Relaxed structures: amorphous B58Si24Y18 oxide

A learned potential made each cell by melting and quenching, and DFT then relaxed it at 0 K.

A cell of the glass, with its volume free (B23O63Si9Y7), relaxed in r2SCAN+rVV10:
102
Lattice="10.8012 0 0 0 10.8012 0 0 0 10.8012" pbc="T T T"
O 6.536 0.385 0.118
O 8.009 9.037 0.317
O 0.846 9.7 0.282
O 9.288 1.925 0.52
O 8.911 6.409 0.517
Si 4.703 4.108 0.653
B 2.267 5.269 0.791
Y 6.579 7.334 0.788
Y 10.034 8.349 0.929
B 1.895 9.895 0.944
O 0.816 3.069 1.067
O 1.597 6.362 1.27
B 5.941 10.766 1.288
O 3.383 4.754 1.404
O 5.731 9.456 1.575
O 2.953 10.024 1.598
Si 10.295 2.359 1.702
O 5.62 3.268 1.706
O 5.511 0.891 2.245
B 5.143 2.185 2.372
O 4.992 7.012 2.395
O 10.755 1.015 2.498
B 1.383 6.777 2.59
O 9.601 3.386 2.733
O 7.06 6 2.78
O 0.464 7.741 2.781
O 8.42 7.892 3.017
O 9.655 9.802 2.958
Y 4.236 8.94 3.146
B 5.666 6.121 3.201
B 8.262 6.519 3.182
B 9.881 0.313 3.286
O 4.114 2.486 3.27
O 9.322 5.83 3.622
O 2.073 6.252 3.639
B 9.266 8.727 3.786
B 3.291 1.681 3.992
Si 9.613 4.293 4.058
O 3.436 0.342 4.2
O 5.178 5.371 4.159
O 9.211 0.946 4.274
O 2.201 2.358 4.497
O 2.348 9.108 4.486
Y 3.236 4.642 4.602
B 2.31 10.412 4.689
O 0.228 4.331 4.818
O 5.451 8.674 4.852
O 8.4 3.922 5.044
O 9.637 8.543 5.042
O 7.205 10.237 5.013
O 1.285 0.31 5.268
B 1.283 1.686 5.34
Y 1.053 7.484 5.335
Si 8.194 0.619 5.494
B 6.391 9.259 5.554
O 7.293 1.937 5.774
B 7.473 3.29 5.759
O 4.364 3.193 5.934
O 0.48 2.343 6.148
O 3.104 6.688 6.149
B 0.466 3.795 6.188
O 6.576 4.012 6.545
O 1.818 4.379 6.524
O 9.034 0.156 6.769
B 5.341 3.312 6.781
O 10.309 6.6 6.786
O 6.629 8.898 6.914
O 10.3 4.208 7.13
O 0.824 8.963 7.069
B 3.782 6.385 7.252
B 9.937 5.466 7.419
Y 9.419 8.67 7.361
B 2.654 4.169 7.581
O 4.068 9.556 7.656
O 3.595 5.151 7.92
O 4.849 7.092 7.868
B 0.891 10.047 7.882
Si 5.381 8.642 7.968
O 5.303 2.976 8.145
B 9.259 0.412 8.236
B 3.386 10.592 8.242
O 2.042 10.709 8.243
O 2.661 2.987 8.274
O 8.977 5.553 8.459
O 10.51 10.462 8.473
O 9.21 1.735 8.624
Y 6.601 4.886 8.807
O 8.18 10.357 8.843
O 4.096 0.789 8.87
Si 3.999 2.388 8.969
O 9.862 7.838 9.411
O 5.938 9.081 9.443
O 7.246 6.886 9.46
Si 8.845 6.63 9.707
Si 9.122 2.723 9.879
O 7.773 3.562 9.859
O 10.475 3.681 9.852
Si 7.222 9.969 10.058
O 4.165 2.932 10.462
O 1.725 4.707 10.453
B 0.724 3.796 10.681
O 5.515 5.292 10.743

A cell of the glass, with its volume free (B21O60Si9Y7), relaxed in r2SCAN+rVV10:
97
Lattice="10.3771 0 0 0 10.3771 0 0 0 10.3771" pbc="T T T"
O 9.612 1.023 0.012
O 5.698 9.861 0.434
B 0.329 1.822 0.535
O 3.384 9.912 0.49
Si 7.799 7.668 0.577
B 5.92 0.894 0.71
O 9.18 6.862 0.712
Si 8.604 0.054 0.832
B 4.537 9.271 0.793
Si 1.801 9.827 0.765
O 7.343 1.057 0.999
O 0.978 5.861 1.004
O 1.264 0.901 1.274
B 10.126 6.167 1.437
O 4.551 8.081 1.513
O 10.142 2.737 1.575
O 5.084 1.442 1.712
O 2.949 3.22 1.873
O 1.564 8.654 1.868
O 6.94 7.728 1.977
O 7.843 3.324 2.104
Y 2.713 5.369 2.123
B 5.616 7.557 2.233
O 9.1 9.877 2.272
Si 4.234 2.522 2.538
B 9.136 2.898 2.519
O 9.708 5.81 2.729
O 5.27 3.824 2.832
B 2.197 8.435 3.049
O 5.186 6.776 3.299
Si 6.78 3.571 3.37
Y 1.258 2.114 3.477
O 1.206 4.463 3.488
O 2.321 7.139 3.526
B 0.03 5.081 3.637
O 9.42 2.725 3.798
O 2.633 9.505 3.792
O 3.594 1.848 3.864
Si 8.992 10.023 3.884
O 7.478 4.816 4.145
O 7.582 0.316 4.226
O 10.373 0.244 4.429
O 6.569 2.404 4.452
B 5.704 6.828 4.58
O 6.737 7.72 4.784
O 8.94 8.607 4.78
B 6.686 1.106 4.88
O 9.778 5.041 4.923
B 8.443 4.744 5.103
B 2.35 7.124 5.055
B 2.925 9.271 5.158
B 7.98 7.779 5.297
O 1.028 7.555 5.464
O 3.396 8.031 5.488
O 2.568 5.778 5.624
O 5.243 6.027 5.557
O 1.501 2.373 5.73
O 5.887 0.689 5.898
Y 3.751 1.751 6.044
O 2.512 10.168 6.074
O 4.178 3.781 6.4
O 8.052 4.649 6.431
Si 4.006 5.339 6.353
O 8.405 6.962 6.354
Y 0.303 9.487 6.383
B 0.606 2.44 6.714
Y 0.472 5.955 6.773
B 7.66 5.87 6.914
O 10.289 1.318 7.171
O 8.629 10.103 7.268
O 0.381 3.62 7.404
B 8.956 1.014 7.595
O 3.873 5.98 7.857
O 6.812 5.997 7.91
Y 6.409 0.029 7.982
O 0.581 7.805 8.046
O 6.142 8.315 7.998
O 4.296 1.146 8.115
O 8.046 1.816 8.185
B 6.526 7.197 8.589
O 1.556 5.114 8.799
B 4.633 1.993 9.095
Si 0.455 3.874 9.076
Si 2.912 5.968 9.144
B 1.329 8.172 9.114
O 4.035 3.189 9.384
O 9.384 4.379 9.478
O 2.456 7.468 9.521
O 5.821 1.629 9.764
O 1.055 9.355 9.774
O 0.989 2.592 9.878
O 6.744 7.043 9.935
B 4.689 4.222 10.047
Y 7.732 3.085 10.056
O 5.964 4.281 10.338
O 8.235 9.128 10.34
O 3.777 5.316 10.374

A cell of the glass, with its volume free (B22O62Si10Y6), relaxed in r2SCAN+rVV10:
100
Lattice="10.7962 0 0 0 10.7962 0 0 0 10.7962" pbc="T T T"
O 4.477 9.786 0.145
Si 3.888 3.026 0.527
O 4.689 4.375 0.545
O 4.798 1.659 0.608
O 9.062 1.71 0.645
O 8.093 6.044 0.745
B 2.234 6.094 0.795
Si 4.171 0.242 1.089
O 2.589 0.484 1.338
O 1.002 5.488 1.409
O 3.008 6.848 1.546
O 8.568 8.204 1.539
O 2.641 2.874 1.576
B 8.526 6.871 1.746
Y 4.772 8.062 1.742
B 1.981 1.651 1.812
B 9.209 9.125 2.347
O 0.835 1.615 2.463
O 4.762 10.348 2.508
Y 9.571 1.452 2.711
B 0.849 5.302 2.672
O 10.547 8.735 2.676
O 9.16 3.553 2.8
O 8.715 10.271 2.757
O 8.951 6.268 2.919
O 6.335 7.414 3.091
O 6.778 4.704 3.165
Si 8.41 4.803 3.378
O 4.335 1.551 3.561
B 4.785 0.248 3.755
O 4.629 3.856 3.854
B 5.989 3.939 3.948
O 0.741 5.167 3.899
O 2.034 8.558 4.042
Si 0.45 8.909 4.079
B 5.742 7.172 4.247
B 4.058 2.67 4.268
O 4.352 7.521 4.259
O 0.332 10.386 4.781
O 6.567 3.16 4.945
O 5.18 10.534 4.891
O 8.706 4.747 5.044
Si 3.061 7.933 5.125
O 10.579 7.879 5.219
O 3.226 2.658 5.357
O 6.277 6.528 5.362
O 0.607 2.577 5.718
O 2.304 6.611 5.802
O 8.867 2.269 5.907
Si 7.841 3.533 5.855
Y 10.785 5.513 5.969
B 0.884 10.38 6.06
Si 2.048 2.026 6.222
O 1.916 0.423 6.351
O 3.292 8.851 6.429
B 10.597 8.271 6.572
B 5.903 6.771 6.665
Si 10.179 2.485 6.832
O 0.421 9.428 6.949
O 5.369 7.985 6.98
Y 5.655 10.42 7.009
B 2.478 6.294 7.16
O 7.64 9.689 7.157
O 7.62 4.179 7.269
O 6.44 1.665 7.385
O 10.173 7.267 7.384
O 10.256 3.933 7.523
O 1.625 5.341 7.573
B 4.016 8.237 7.562
O 5.916 5.839 7.657
O 10.416 1.231 7.826
O 2.162 2.576 7.775
O 3.397 6.918 7.945
B 5.515 2.352 8.014
B 6.63 4.623 8.125
O 4.286 1.647 8.279
O 5.497 3.686 8.381
O 4.142 9.159 8.623
B 3.193 2.365 8.661
Si 7.773 9.252 8.691
B 9.677 7.407 8.889
O 8.285 7.711 8.864
B 0.007 1.084 9.144
Y 0.752 4.431 9.384
O 7.152 4.986 9.449
O 9.82 6.047 9.449
O 6.331 9.583 9.373
O 8.937 10.126 9.445
O 10.558 8.358 9.511
B 10.226 9.673 9.55
Y 4.628 5.714 9.662
O 0.371 10.694 9.669
B 5.052 9 9.767
O 0.043 2.264 9.905
O 3.014 2.988 9.857
Si 8.533 5.3 10.196
O 2.359 5.701 10.305
O 5.167 7.654 10.351
O 9.431 3.947 10.517
B 9.658 2.583 10.701

A cell of the glass, with its volume free (B21O60Si9Y7), relaxed in r2SCAN+rVV10:
97
Lattice="10.7205 0 0 0 10.7205 0 0 0 10.7205" pbc="T T T"
O 1.299 1.619 0.022
O 7.729 4.282 0.491
O 1.903 4.325 0.604
O 7.912 8.783 0.73
B 8.089 7.384 0.751
O 4.929 7.531 0.842
O 4.815 1.759 1.024
O 9.813 2.422 1.034
Si 0.319 1.393 1.287
O 10.599 5.229 1.307
B 1.796 8.387 1.297
O 4.855 10.109 1.274
B 1.285 5.135 1.494
O 10.533 10.614 1.525
B 5.312 0.636 1.592
O 8.929 6.982 1.731
B 7.866 4.116 1.851
Si 4.525 8.665 1.918
O 0.702 7.91 1.975
O 2.86 8.748 2.062
O 6.959 3.174 2.277
B 9.649 5.753 2.285
Y 9.562 9.069 2.367
O 1.286 1.842 2.545
O 1.862 5.867 2.487
O 6.26 0.691 2.641
O 8.652 4.799 2.695
B 1.016 6.847 3.096
Si 6.792 2.019 3.375
O 10.37 6.295 3.441
O 4.885 8.442 3.447
O 8.261 1.756 4.024
Si 1.511 1.367 4.056
O 1.474 7.495 4.275
O 1.644 10.517 4.282
O 2.949 2.062 4.512
O 5.688 2.486 4.506
Y 3.08 8.946 4.546
O 9.154 8.913 4.511
O 0.186 2.015 4.831
O 4.779 0.124 5.16
Si 4.371 1.744 5.167
Si 9.366 1.806 5.205
Y 10.38 7.165 5.509
O 6.903 9.813 5.654
Si 8.504 9.694 5.767
O 9.182 0.412 6.022
B 5.816 10.523 6.069
O 4.085 6.174 6.177
O 8.877 2.958 6.28
O 6.408 6.759 6.416
B 5.13 7.081 6.414
O 4.342 2.165 6.727
O 4.535 8.388 6.652
O 9.132 8.709 6.941
O 2.726 9.813 6.911
Y 7.154 4.769 7.011
O 9.212 5.851 7.03
O 1.215 6.99 7.006
O 5.767 0.341 7.322
O 1.257 0.94 7.297
B 3.914 5.359 7.276
B 3.533 8.823 7.494
B 4.935 1.408 7.726
B 8.943 2.572 7.664
B 1.772 10.493 7.702
O 5.002 4.714 7.805
B 1.576 5.999 7.837
O 2.732 5.292 7.927
B 0.864 2.059 8.034
O 10.18 2.304 8.22
O 7.81 2.717 8.336
B 8.976 8.683 8.322
Si 9.818 6.139 8.509
O 1.68 2.902 8.628
O 0.607 5.576 8.763
O 3.257 8.42 8.762
O 8.222 9.606 8.915
O 1.426 9.928 8.902
O 4.762 1.688 9.009
O 9.623 7.679 8.987
O 6.827 4.947 9.144
B 5.327 5.109 9.32
O 5.011 6.5 9.415
B 2.167 8.919 9.468
O 9.102 5.155 9.57
O 5.924 8.695 9.727
O 4.876 4.159 10.228
B 7.776 5.287 10.173
B 5.318 7.537 10.229
Si 7.164 9.639 10.175
Y 6.503 2.495 10.292
Y 0.043 3.622 10.251
Y 3.214 2.717 10.411
O 7.012 0.421 10.606
O 7.472 6.622 10.585
O 1.821 8.406 10.659

A cell of the glass, with its volume free (B23O63Si9Y7), relaxed in r2SCAN+rVV10:
102
Lattice="10.7637 0 0 0 10.7637 0 0 0 10.7637" pbc="T T T"
O 4.023 2.92 0.001
B 8.403 8.163 0.017
O 7.612 3.187 0.053
B 9.043 5.172 0.117
O 8.094 9.878 0.187
O 3.45 10.398 0.354
O 7.87 5.632 0.576
B 0.553 4.073 0.708
O 5.683 0.07 0.868
O 9.982 4.537 0.869
Y 1.395 0.892 0.995
O 5.766 6.814 1.147
O 1.268 6.788 1.176
O 7.973 7.807 1.318
B 4.524 10.191 1.278
Si 7.181 10.63 1.386
O 1.032 3.121 1.495
B 7.231 6.568 1.457
Si 4.127 2.818 1.604
Si 7.266 2.82 1.619
O 7.834 1.297 1.752
O 5.698 2.805 1.937
Y 10.508 7.9 2.005
O 1.156 9.637 2.088
O 3.263 1.638 2.27
O 3.547 4.176 2.332
O 4.432 9.346 2.272
O 7.901 3.806 2.711
O 7.147 9.796 2.808
O 7.181 6.23 2.894
O 0.415 1.221 3.117
O 9.392 10.366 3.261
B 3.876 4.918 3.428
O 9.71 5.975 3.352
Y 5.353 7.811 3.392
B 1.529 9.345 3.376
O 3.824 6.232 3.497
B 9.993 0.833 3.592
Si 8.226 5.131 3.613
B 8.135 10.055 3.746
Y 1.968 2.676 3.866
B 10.6 5.028 3.913
O 1.03 8.172 3.917
O 1.146 4.974 3.971
O 2.314 10.212 4.139
O 9.242 1.674 4.412
O 9.687 4.034 4.379
O 4.087 4.14 4.61
O 3.775 8.434 4.743
B 10.003 2.733 4.842
B 3.428 9.737 4.794
O 7.866 9.891 5.045
O 7.728 5.287 5.185
Y 2.226 6.793 5.225
O 6.817 7.801 5.39
O 0.385 2.606 5.497
O 4.243 10.585 5.515
B 4.805 4.547 5.731
B 7.88 8.704 5.742
O 2.912 1.827 5.795
O 5.286 5.837 5.793
B 3.963 1.005 6.106
Si 6.827 6.296 6.067
O 8.794 8.35 6.591
O 5.132 3.713 6.729
O 1.941 4.716 6.686
O 0.194 6.363 6.726
B 0.745 5.183 7.06
O 2.857 7.646 7.112
O 4.792 1.404 7.154
Y 1.476 2.454 7.456
B 4.557 2.718 7.464
O 0.431 0.608 7.627
O 7.334 6.359 7.621
O 0.604 8.969 7.729
O 10.711 4.229 7.833
B 10.731 10.21 7.965
Y 9.723 7.488 8.296
Si 1.985 8.228 8.259
O 3.687 3.08 8.454
B 9.69 4.23 8.731
O 9.505 9.977 8.65
O 9.029 3.059 8.878
B 6.879 6.832 8.866
O 2.597 9.419 9.189
O 5.704 6.362 9.306
O 1.377 7.056 9.269
O 9.344 5.346 9.471
O 7.675 7.749 9.525
O 7.903 1.176 9.582
O 2.08 1.923 9.705
B 3.233 2.594 9.707
B 8.154 2.496 9.776
Si 9.064 0.091 9.947
O 4.54 8.501 10.245
B 3.53 9.422 10.155
O 1.289 4.665 10.432
O 3.478 6.133 10.624
Si 1.853 6.186 10.601
Si 4.854 6.94 10.569
O 9.76 8.044 10.58
O 10.281 0.661 10.751
